Relaxed structures: amorphous Ge35As33Te32

A learned potential made each cell by melting and quenching, and DFT then relaxed it at 0 K.

A cell of the glass, with its volume free (As32Ge34Te31), relaxed in r2SCAN+rVV10:
97
Lattice="13.9839 0 0 0 13.9839 0 0 0 13.9839" pbc="T T T"
Ge 6.834 6.29 0.017
Te 11.56 1.9 0.135
Ge 1.593 1.472 0.246
Te 2.051 8.632 0.169
As 12.117 9.218 0.182
Ge 12.545 11.688 0.247
Te 0.944 4.024 0.322
As 4.026 1.423 0.712
As 0.91 11.985 0.88
As 4.969 11.535 1.138
Te 8.039 0.697 1.215
Te 7.993 4.423 1.515
As 6.248 8.157 1.473
As 3.614 5.137 1.701
Ge 3.834 7.594 1.836
As 13.907 8.498 1.814
Te 11.54 5.925 1.857
As 9.006 10.691 1.895
As 10.897 12.364 2.005
Ge 7.092 12.372 2.252
Te 0.806 0.186 2.375
As 9.202 6.588 2.709
As 0.581 10.631 2.875
As 5.478 4.888 3.337
Ge 9.634 0.228 3.384
As 5.725 2.373 3.515
Te 11.143 2.438 3.488
As 12.428 11.505 3.782
Te 1.354 2.946 4.216
Te 4.073 8.523 4.3
Te 11.431 9.157 4.354
Te 4.126 12.74 4.653
Ge 6.932 13.263 4.687
As 9.263 5.612 5.02
Te 13.188 5.573 4.99
Ge 3.847 2.659 5.052
As 7.567 3.228 5.078
As 1.583 8.599 5.129
As 4.018 5.069 5.434
Te 7.634 10.745 5.805
As 0.233 13.314 5.789
Ge 11.151 1.928 6.04
As 7.454 6.884 6.258
As 11.806 13.564 6.29
Ge 3.709 0.639 6.445
Ge 6.177 4.78 6.489
Ge 11.18 6.256 6.489
Ge 4.821 10.75 6.563
Te 8.638 1.514 6.825
Ge 0.886 2.634 6.802
Ge 11.853 10.037 6.785
Ge 0.824 6.779 6.88
As 2.185 10.152 6.904
Ge 0.001 11.274 7.156
As 12.644 3.358 7.433
As 1.566 0.433 7.643
Ge 9.531 10.767 7.668
As 9.878 4.685 8.018
Te 4.858 7.852 8.031
Te 1.95 4.604 8.189
Te 12.573 7.914 8.233
Te 5.512 0.355 8.258
Ge 8.48 6.614 8.526
Ge 2.316 8.331 8.648
As 4.483 11.99 8.744
Ge 11.904 13.631 8.724
Te 6.019 3.766 8.915
Ge 12.357 1.972 9.435
As 13.845 12.218 9.419
Te 9.468 12.79 9.388
Te 9.048 8.962 9.536
Ge 6.577 11.357 9.985
Ge 10.701 3.688 10.164
Ge 3.556 3.672 10.362
As 7.244 5.645 10.431
Ge 5.324 7.196 10.529
As 0.421 2.225 10.762
As 12.162 11.012 10.769
Te 2.787 9.739 10.894
Ge 5.401 9.538 11.311
Te 12.119 5.463 11.517
As 3.382 5.98 11.474
Te 2.817 13.152 11.49
Te 8.699 2.841 11.653
Te 6.533 13.555 11.739
Te 13.622 9.152 11.993
Ge 0.575 0.245 12.228
As 12.215 13.079 12.236
Ge 13.162 3.305 12.562
Te 8.895 7.042 12.616
Ge 9.551 0.382 12.811
Te 5.303 2.688 12.761
Te 8.646 10.738 13.292
Ge 4.702 5.166 13.413
Ge 4.564 13.303 13.449
Ge 10.105 4.702 13.59
Ge 6.115 9.893 13.685

A cell of the glass, with its volume free (As34Ge36Te33), relaxed in r2SCAN+rVV10:
103
Lattice="14.3152 0 0 0 14.3152 0 0 0 14.3152" pbc="T T T"
As 3.657 7.231 0.136
Te 7.377 7.439 0.117
Ge 12.254 10.503 0.063
Ge 0.084 1.786 0.249
Te 9.58 4.502 0.436
Te 13.636 4.421 0.669
As 13.711 12.432 0.706
Ge 6.263 13.34 0.695
Te 1.769 11.351 0.788
Te 8.131 0.905 1.136
Ge 5.492 5.803 1.27
Te 0.014 7.882 1.506
Ge 11.679 7.09 1.664
Te 9.884 13.204 1.81
Te 10.592 9.638 1.876
Ge 2.978 2.363 2.025
Te 5.814 10.15 2.389
Te 1.175 0.538 2.697
Te 2.398 4.828 2.903
Ge 5.226 7.59 3.057
Ge 1.147 9.999 3.143
Ge 4.991 13.223 3.071
Te 5.266 1.756 3.183
Ge 12.873 4.189 3.3
Te 11.186 2.245 3.518
As 2.83 7.903 3.461
Te 8.112 5.391 3.675
Te 12.712 11.439 3.988
As 12.277 6.461 4.088
As 7.559 10.877 4.248
As 7.034 13.27 4.448
Te 2.823 12.207 4.463
Ge 0.641 3.671 4.574
As 1.631 1.481 5.11
As 6.295 6.579 5.141
Ge 10.069 6.339 5.175
Ge 5.481 2.578 5.727
As 9.561 8.745 5.675
As 4.475 4.916 5.764
As 3.141 8.065 5.839
Te 10.061 13.709 5.834
Ge 11.807 1.309 5.894
As 7.967 2.523 5.932
As 11.998 9.571 5.883
As 14.254 12.151 6.045
As 6.329 9.82 6.108
Ge 3.905 10.426 6.076
Ge 14.056 0.312 6.213
Te 0.589 8.513 6.157
Te 0.677 4.908 6.87
Ge 6.546 13.503 6.86
Te 4.47 0.709 7.301
As 12.189 11.536 7.432
As 8.43 0.661 7.51
As 11.326 3.16 7.481
As 9.805 5.737 7.596
As 8.473 7.821 7.73
Ge 7.832 4.237 7.766
Ge 5.489 5.221 7.964
Ge 6.789 11.239 8.054
As 3.124 11.106 8.33
Ge 13.616 3.285 8.358
As 12.322 8.103 8.469
Ge 1.128 9.604 8.478
Te 0.219 0.83 8.718
As 4.57 7.245 9.161
Ge 5.032 9.801 9.243
Te 9.204 11.254 9.235
Te 3.858 3.676 9.425
Ge 10.065 8.721 9.35
As 13.24 10.275 9.351
Ge 10.55 2.415 9.735
Te 7.988 2.988 10.056
Te 1.528 7.714 10.268
As 10.867 0.076 10.389
Ge 13.339 6.874 10.378
As 13.775 4.416 10.533
As 6.024 6.532 11.018
Ge 7.535 13.303 11.145
As 11.418 4.253 11.203
Te 5.016 14.232 11.187
Te 1.299 11.93 11.359
As 12.937 0.693 11.687
Ge 4.478 4.754 11.678
Te 4.748 10.314 11.818
Te 9.921 8.165 11.975
As 9.242 0.579 12.234
As 11.392 11.395 12.257
Te 1.693 1.913 12.358
Ge 8.505 5.717 12.54
Ge 13.468 12.744 12.515
Ge 12.204 6.872 12.691
Ge 5.319 7.979 12.828
Ge 1.807 9.64 12.776
Te 2.352 5.522 13.008
Te 5.809 3.252 13.347
Te 7.569 11.64 13.296
Ge 11.552 3.398 13.525
As 13.716 8.801 13.456
Ge 9.898 12.896 13.503
As 4.241 13.751 13.627
As 12.036 1.053 13.938
Ge 3.721 1.802 14.018

A cell of the glass, with its volume free (As32Ge34Te31), relaxed in r2SCAN+rVV10:
97
Lattice="14.052 0 0 0 14.052 0 0 0 14.052" pbc="T T T"
Ge 12.089 7.138 0.073
Ge 6.705 3.649 0.199
Te 9.449 6.772 0.307
Te 4.171 11.128 0.377
Ge 3.889 8.519 0.702
As 1.234 13.058 0.658
As 2.772 2.549 0.869
As 3.043 4.966 1.003
As 0.838 10.642 1.115
As 5.534 5.429 1.424
Te 8.758 2.786 1.586
Te 11.014 11.378 1.732
Ge 9.518 5.156 2.396
Te 12.837 3.066 2.468
Te 13.029 7.52 2.459
As 13.712 13.812 2.5
Te 7.234 10.054 2.579
Ge 9.8 9.014 2.676
Te 5.363 0.364 2.989
Ge 13.428 11.399 2.99
Ge 3.264 1.888 3.213
Ge 11.832 5.33 3.303
Te 4.24 7.879 3.266
Ge 2.9 5.636 3.512
Ge 8.976 0.487 3.962
Te 7.832 6.201 4.065
Ge 1.177 0.759 4.177
As 4.338 3.8 4.387
Te 11.265 13.289 4.763
As 13.858 2.735 4.886
As 1.76 9.229 4.859
As 3.349 11.584 5.031
As 13.471 10.07 5.088
Ge 7.658 10.743 5.054
Te 10.138 9.821 5.447
Ge 5.081 13.479 5.46
Te 9.554 2.547 5.658
Te 1.483 6.165 5.655
As 7.607 13.104 5.697
Te 11.855 5.911 5.846
Ge 9.544 7.184 5.786
Ge 11.904 1.494 5.867
Ge 1.687 13.183 6.02
As 3.217 4.075 6.547
As 4.385 1.508 6.749
As 13.663 11.943 6.716
Te 6.103 9.584 6.907
Te 5.136 5.855 7.034
As 2.473 9.007 7.226
As 3.905 11.056 7.349
As 1.005 2.206 7.581
As 13.201 0.657 7.752
As 8.155 7.277 7.821
As 6.499 1.732 7.992
As 2.614 0.353 8.072
Te 8.655 12.845 8.124
Ge 0.578 10.199 8.211
Te 12.724 8.413 8.266
Ge 6.42 4.164 8.525
Te 8.985 4.929 8.669
Ge 7.61 10.617 9.027
As 9.441 8.951 9.178
Ge 0.506 3.588 9.553
As 12.058 3.572 9.551
Te 1.747 5.883 9.564
As 12.223 13.769 9.782
Ge 6.063 1.211 10.331
Te 4.531 8.743 10.293
Ge 13.665 7.57 10.595
Te 1.153 10.671 10.727
As 5.735 4.664 10.843
As 0.406 13.205 10.776
Te 4.815 13.008 10.854
Ge 11.993 5.59 10.984
Te 8.535 1.798 11.119
Te 10.004 11.598 11.072
Ge 12.442 1.727 11.171
As 8.323 8.105 11.203
Ge 6.285 10.6 11.205
As 4.331 2.703 11.302
Ge 9.466 5.855 11.418
Te 0.969 2.215 11.713
Ge 4.528 6.688 11.927
Ge 7.778 4.112 12.089
Ge 2.329 5.514 12.413
As 11.95 8.936 12.395
As 9.565 9.646 12.751
Ge 13.419 13.045 13.051
Te 12.908 4.808 13.31
Te 1.668 7.892 13.43
Te 11.633 0.853 13.509
Ge 5.126 13.641 13.619
Ge 4.879 2.074 13.663
Ge 12.784 10.768 13.82
As 5.887 7.306 13.883
Ge 6.834 10.751 13.872
Te 7.679 13.272 13.851

A cell of the glass, with its volume free (As34Ge36Te33), relaxed in r2SCAN+rVV10:
103
Lattice="14.4016 0 0 0 14.4016 0 0 0 14.4016" pbc="T T T"
Ge 14.191 3.217 0.031
Te 4.948 10.77 0.132
Te 8.022 2.74 0.157
Te 2.678 7.233 0.542
As 5.688 5.854 0.596
Ge 5.499 3.431 0.69
As 13.375 13.456 0.721
Te 2.621 14.294 0.749
Ge 11.791 3.147 0.95
Ge 5.144 13.402 1.023
As 9.674 6.123 1.389
As 8.894 8.459 1.456
Te 1.046 10.426 1.578
Te 1.623 3.856 1.757
Ge 0.285 6.226 1.984
Ge 3.545 9.353 2.047
As 12.595 0.926 2.198
Te 8.75 11.694 2.535
Ge 2.048 12.696 2.707
Te 5.052 1.942 2.779
As 6.709 8.498 2.788
Ge 6.469 6.055 2.866
As 0.419 1.173 3.3
Te 12.34 4.599 3.255
As 8.663 5.001 3.303
Te 9.172 1.164 3.371
As 11.858 8.733 3.708
Te 4.444 12.412 3.848
Ge 7.278 13.668 3.764
As 0.065 13.213 4.146
As 11.338 0.013 4.247
As 0.696 6.563 4.482
As 14.253 8.896 4.476
Ge 6.831 3.016 4.583
Te 4.738 4.923 4.629
Ge 13.737 2.907 4.714
Ge 9.028 10.788 4.918
As 2.865 7.538 4.951
As 7.769 8.627 4.985
Ge 9.106 6.512 5.206
As 11.412 10.555 5.35
As 11.484 7.02 5.495
Te 2.849 10.656 5.51
As 11.77 1.953 5.812
As 1.112 3.809 6.14
As 7.888 12.655 6.072
As 5.591 8.666 6.188
Ge 1.272 12.623 6.245
Te 6.251 1.282 6.594
As 8.859 1.699 6.732
Ge 5.779 6.192 6.759
Ge 13.752 8.955 6.94
As 9.767 13.796 7.079
As 11.291 8.871 7.175
Te 8.196 5.471 7.423
Ge 2.679 7.773 7.382
Ge 5.81 12.564 7.547
Te 2.645 0.004 7.557
Ge 0.911 1.928 7.787
Te 11.77 4.791 7.846
Te 12.933 0.722 7.851
Ge 14.341 5.116 7.896
Te 14.259 11.286 8.045
As 0.512 7.433 8.472
Te 6.093 9.814 8.473
Ge 3.266 10.052 8.529
Te 4.16 5.998 8.874
Te 9.269 2.263 9.367
As 6.772 13.831 9.53
Ge 12.013 2.778 9.65
Ge 9.298 13.895 9.652
As 4.634 1.774 9.767
As 0.59 3.502 9.756
Ge 3.084 3.756 10.038
Te 10.423 7.15 10.398
As 3.939 12.363 10.635
As 9.857 11.183 11.15
Te 6.623 5.235 11.348
Te 3.444 8.685 11.289
Te 12.408 11.841 11.274
Te 1.027 0.188 11.364
As 6.287 12.241 11.361
Ge 3.738 0.259 11.57
Ge 5.923 2.77 11.663
Te 14.027 6.646 11.978
Ge 7.742 1.223 12.346
Ge 0.749 4.272 12.31
As 3.176 4.817 12.329
Te 10.645 5.133 12.26
Ge 10.127 8.95 12.252
Te 11.704 1.295 12.458
Ge 3.228 11.013 12.566
Ge 1.389 8.398 12.969
Ge 5.83 14.113 13.022
As 3.985 2.707 13.296
Te 7.81 8.446 13.399
As 0.871 10.846 13.381
Ge 11.607 13.243 13.353
Ge 14.18 0.889 13.544
Te 9.225 12.157 13.525
Ge 8.003 5.468 13.8
Ge 12.4 6.205 14.188
Te 11.876 8.872 14.189

A cell of the glass, with its volume free (As32Ge34Te31), relaxed in r2SCAN+rVV10:
97
Lattice="14.0003 0 0 0 14.0003 0 0 0 14.0003" pbc="T T T"
As 13.93 11.267 0.039
Ge 9.837 3.662 0.341
Ge 3.243 13.288 0.345
As 10.163 11.183 0.443
As 1.636 9.553 0.508
Ge 6.041 1.638 0.641
Ge 1.433 5.331 0.718
Ge 13.244 6.502 1.027
As 6.822 12.013 0.989
Ge 2.234 3.02 1.168
As 4.434 8.549 1.195
Ge 12.003 0.584 1.378
Ge 12.239 10.07 1.47
As 8.356 2.092 1.628
Te 4.764 3.753 1.593
Ge 1.269 12.556 1.603
As 9.779 5.74 1.757
As 5.183 13.656 1.855
Ge 6.257 7.019 2.176
As 0.375 8.304 2.292
Ge 9.926 0.447 2.725
As 2.256 6.658 2.698
As 9.597 12.007 2.739
As 13.9 0.144 2.947
Te 12.084 5.206 3.049
Ge 6.638 10.832 3.14
Te 8.13 8.737 3.177
As 4.272 9.964 3.151
As 1.202 2.245 3.285
As 8.101 3.842 3.307
As 2.044 11.11 3.457
Te 12.005 11.581 3.704
As 3.366 1.158 3.777
Te 1.1 5.557 4.811
Ge 13.018 7.385 4.9
Ge 2.823 12.985 4.879
As 3.474 8.495 5.014
Ge 9.624 1.189 5.108
As 7.493 2.457 5.213
As 5.012 6.613 5.216
Te 6.997 12.387 5.199
As 8.665 6.047 5.724
Te 11.145 3.171 5.925
Te 4.13 2.327 6.024
Te 0.227 10.138 6.04
Ge 6.92 7.922 6.18
Te 10.448 9.47 6.445
As 4.668 12.373 6.405
As 0.942 13.417 6.426
Te 10.466 13.216 6.685
As 4.525 9.926 6.805
Ge 3.438 5.415 6.866
As 8.586 3.909 6.978
Te 12.425 6.064 7.349
Ge 2.144 1.377 7.436
Ge 10.006 7.138 7.428
Ge 12.467 1.309 7.468
Ge 2.254 9.958 7.748
Te 0.625 3.386 8.047
Ge 12.592 9.522 7.993
Te 5.838 4.576 8.497
Ge 6.819 7.066 8.59
Ge 1.723 12.321 8.552
Te 2.07 7.512 8.694
Te 7.362 1.023 8.909
Te 7.813 10.932 8.883
Ge 9.496 13.169 9.268
As 11.797 11.427 9.374
Ge 5.771 12.869 9.447
Ge 13.379 7.509 9.485
Te 3.13 0.328 9.649
As 9.065 6.984 9.728
Ge 10.731 4.272 9.83
Te 11.443 1.619 9.978
Te 13.872 12.679 10.339
Te 5.211 8.091 10.522
Ge 13.993 2.615 10.603
Ge 8.861 9.3 10.653
Te 2.77 4.712 11.054
Ge 5.405 5.242 11.183
Te 12.872 4.999 11.276
Ge 7.974 1.638 11.445
Te 11.315 9.859 11.464
Te 8.78 4.127 11.896
As 5.965 13.041 11.989
As 5.608 1.499 12.196
Te 1.356 8.308 12.249
Ge 6.989 8.945 12.319
As 3.828 11.803 12.456
Te 9.071 13.669 12.819
As 2.968 6.36 13.075
Te 2.048 1.341 13.169
As 11.586 12.997 13.495
Te 7.399 6.772 13.686
Te 10.982 7.114 13.793
Ge 5.43 10.359 13.761
Te 12.274 2.753 13.931

A cell of the glass, with its volume free (As34Ge36Te33), relaxed in r2SCAN+rVV10:
103
Lattice="14.3797 0 0 0 14.3797 0 0 0 14.3797" pbc="T T T"
Te 12.926 9.613 0.049
Ge 13.52 14.35 0.005
Te 0.492 2.389 0.285
Te 10.87 1.961 0.374
Ge 11.456 7.484 0.356
Te 1.351 7.929 0.446
As 4.292 1.31 0.511
Te 3.176 5.284 0.52
As 4.805 7.367 0.5
Ge 7.285 13.629 0.55
As 11.2 12.352 0.597
Te 2.914 12.538 1.148
Ge 9.637 14.174 1.112
Te 7.424 11.123 1.231
Ge 9.102 3.457 1.561
Ge 6.712 6.232 1.679
As 2.535 2.222 1.956
Ge 5.88 0.431 2.225
Te 8.52 8.061 2.339
Ge 3.958 8.502 2.592
Ge 11.768 6.481 2.704
Te 14.262 5.603 2.789
Te 13.905 14.35 2.782
Ge 7.335 2.327 2.933
As 10.764 11.56 2.943
Ge 2.516 10.57 3.014
Ge 2.247 14.361 3.092
Te 5.746 4.376 3.32
As 9.282 13.503 3.483
Te 0.052 9.926 3.616
As 5.907 9.609 3.737
Te 10.106 4.486 3.763
Ge 12.989 12.132 3.945
Ge 4.863 13.92 4.434
Te 3.275 6.93 4.584
As 4.439 11.36 4.582
Ge 8.848 2.405 4.912
Ge 8.816 8.304 4.9
As 10.573 0.65 4.953
As 1.41 2.936 4.965
As 13.634 4.264 5.016
Te 11.418 8.03 5.154
Ge 5.5 7.947 5.586
As 7.474 6.396 5.679
As 1.653 12.945 5.682
Te 4.417 2.189 5.941
As 8.013 10.403 5.988
Ge 6.832 14.026 6.249
Te 0.05 6.441 6.335
Ge 13.632 12.691 6.299
Ge 1.046 0.927 6.43
As 2.762 4.204 6.624
Te 10.285 11.444 6.703
Ge 9.302 13.897 6.723
As 7.808 3.401 6.926
As 13.066 0.573 7.148
Ge 4.53 11.095 7.091
Ge 10.734 6.492 7.333
As 1.164 9.852 7.474
As 11.51 4.1 7.57
As 6.302 1.63 7.707
Ge 8.289 7.04 7.906
As 5.222 8.857 7.851
As 2.381 11.951 7.86
As 13.401 10.903 8.036
As 7.612 9.448 8.242
As 12.917 7.164 8.358
Te 6.007 12.764 8.412
As 2.255 0.879 8.572
Ge 9.567 3.056 8.651
Te 1.579 3.373 8.853
Te 9.837 0.47 9.127
Te 2.804 6.753 9.157
Ge 14.318 0.142 9.257
As 12.787 4.987 9.495
Te 5.259 4.261 9.735
Ge 1.68 9.028 9.761
Ge 7.482 5.702 9.91
As 14.335 12.113 9.964
As 9.163 4.162 10.897
As 14.065 8.103 10.863
Ge 11.062 5.823 11.086
As 10.314 8.216 11.193
Te 11.982 12.104 11.159
Te 13.429 1.516 11.302
Te 3.47 10.087 11.294
Te 6.737 7.711 11.388
Ge 4.054 7.403 11.482
Te 3.257 0.83 11.664
Te 8.339 11.903 11.739
Ge 5.1 2.708 11.925
Ge 12.332 9.558 11.878
Te 7.402 1.465 12.098
Ge 1.41 2.725 12.052
Ge 2.566 5.283 12.131
As 6.404 13.464 12.629
Ge 0.564 6.735 12.685
Te 12.539 5.432 13.328
Ge 9.289 8.123 13.514
Te 0.969 12.569 13.53
As 9.407 10.838 13.918
Te 8.249 5.209 14.163
As 5.269 3.496 14.297
